Relaxed structures: Ag(111) on SrF2(111) (fluorite structure)

The metal film is strained to fit the substrate, and the learned potential PET-MAD placed it. DFT then relaxed the substrate's upper half and the film's two nearest planes, with the rest of the film rigid.

The substrate's slab alone (42 F and 21 Sr atoms), relaxed in r2SCAN+rVV10:
63
Lattice="-10.1882 3.5293 0 -8.1506 -7.0586 0 0 0 28.92" pbc="T T F"
F -12.219 -4.706 5.5
F -8.144 -4.706 5.5
F -14.257 -1.177 5.5
F -10.181 -1.177 5.5
F -6.106 -1.177 5.5
F -2.031 -1.177 5.5
F -8.144 2.352 5.5
Sr -10.184 -5.882 6.324
Sr -16.297 -2.353 6.324
Sr -12.222 -2.353 6.324
Sr -8.146 -2.353 6.324
Sr -4.071 -2.353 6.324
Sr -10.184 1.176 6.324
Sr -6.109 1.176 6.324
F -18.333 -3.529 7.172
F -14.258 -3.529 7.172
F -10.183 -3.529 7.172
F -6.107 -3.529 7.172
F -12.22 0.001 7.172
F -8.145 0.001 7.172
F -4.07 0.001 7.172
F -10.187 -5.883 8.812
F -16.3 -2.354 8.812
F -12.224 -2.354 8.812
F -8.149 -2.354 8.812
F -4.074 -2.354 8.812
F -10.187 1.176 8.812
F -6.111 1.176 8.812
Sr -14.263 -3.529 9.662
Sr -10.188 -3.529 9.662
Sr -6.113 -3.529 9.662
Sr -12.226 0 9.662
Sr -8.151 0 9.662
Sr -4.075 0 9.662
Sr 0 0 9.662
F -12.225 -4.706 10.514
F -8.149 -4.706 10.514
F -14.262 -1.176 10.514
F -10.187 -1.176 10.514
F -6.112 -1.176 10.514
F -2.036 -1.176 10.514
F -8.149 2.353 10.514
F -14.262 -3.533 12.153
F -10.187 -3.533 12.153
F -6.111 -3.533 12.153
F -12.224 -0.004 12.153
F -8.149 -0.004 12.153
F -4.074 -0.004 12.153
F -10.187 3.525 12.153
Sr -12.226 -4.708 13.002
Sr -8.151 -4.708 13.002
Sr -14.264 -1.179 13.002
Sr -10.189 -1.179 13.002
Sr -6.114 -1.179 13.002
Sr -2.038 -1.179 13.002
Sr -8.151 2.35 13.002
F -10.188 -5.885 13.824
F -16.301 -2.355 13.824
F -12.226 -2.355 13.824
F -8.15 -2.355 13.824
F -4.075 -2.355 13.824
F -10.188 1.174 13.824
F -6.113 1.174 13.824

The strained film alone (52 Ag atoms), relaxed in r2SCAN+rVV10:
52
Lattice="-10.1882 3.5293 0 -8.1506 -7.0586 0 0 0 28.92" pbc="T T F"
Ag -9.38 -5.94 16.256
Ag -4.677 -3.768 16.256
Ag -7.655 -3.496 16.256
Ag -10.633 -3.225 16.256
Ag -13.612 -2.953 16.256
Ag -16.59 -2.682 16.256
Ag -2.953 -1.324 16.256
Ag -5.931 -1.053 16.256
Ag -8.909 -0.781 16.256
Ag -11.887 -0.51 16.256
Ag -4.207 1.39 16.256
Ag -7.185 1.662 16.256
Ag -10.163 1.933 16.256
Ag -7.811 -5.216 18.523
Ag -10.789 -4.944 18.523
Ag -13.767 -4.673 18.523
Ag -6.087 -2.772 18.523
Ag -9.065 -2.501 18.523
Ag -12.043 -2.229 18.523
Ag -15.021 -1.958 18.523
Ag -1.385 -0.6 18.523
Ag -4.363 -0.329 18.523
Ag -7.341 -0.058 18.523
Ag -10.319 0.214 18.523
Ag -13.297 0.486 18.523
Ag -8.595 2.657 18.523
Ag -6.242 -4.49 20.789
Ag -9.22 -4.218 20.789
Ag -12.198 -3.947 20.789
Ag -15.176 -3.675 20.789
Ag -18.154 -3.404 20.789
Ag -4.518 -2.046 20.789
Ag -7.496 -1.775 20.789
Ag -10.474 -1.503 20.789
Ag -13.452 -1.232 20.789
Ag -2.793 0.397 20.789
Ag -5.772 0.668 20.789
Ag -8.75 0.94 20.789
Ag -11.728 1.211 20.789
Ag -9.377 -5.938 23.142
Ag -4.674 -3.766 23.142
Ag -7.652 -3.494 23.142
Ag -10.631 -3.223 23.142
Ag -13.609 -2.951 23.142
Ag -16.587 -2.68 23.142
Ag -2.95 -1.322 23.142
Ag -5.928 -1.051 23.142
Ag -8.906 -0.78 23.142
Ag -11.884 -0.508 23.142
Ag -4.204 1.392 23.142
Ag -7.182 1.664 23.142
Ag -10.16 1.935 23.142
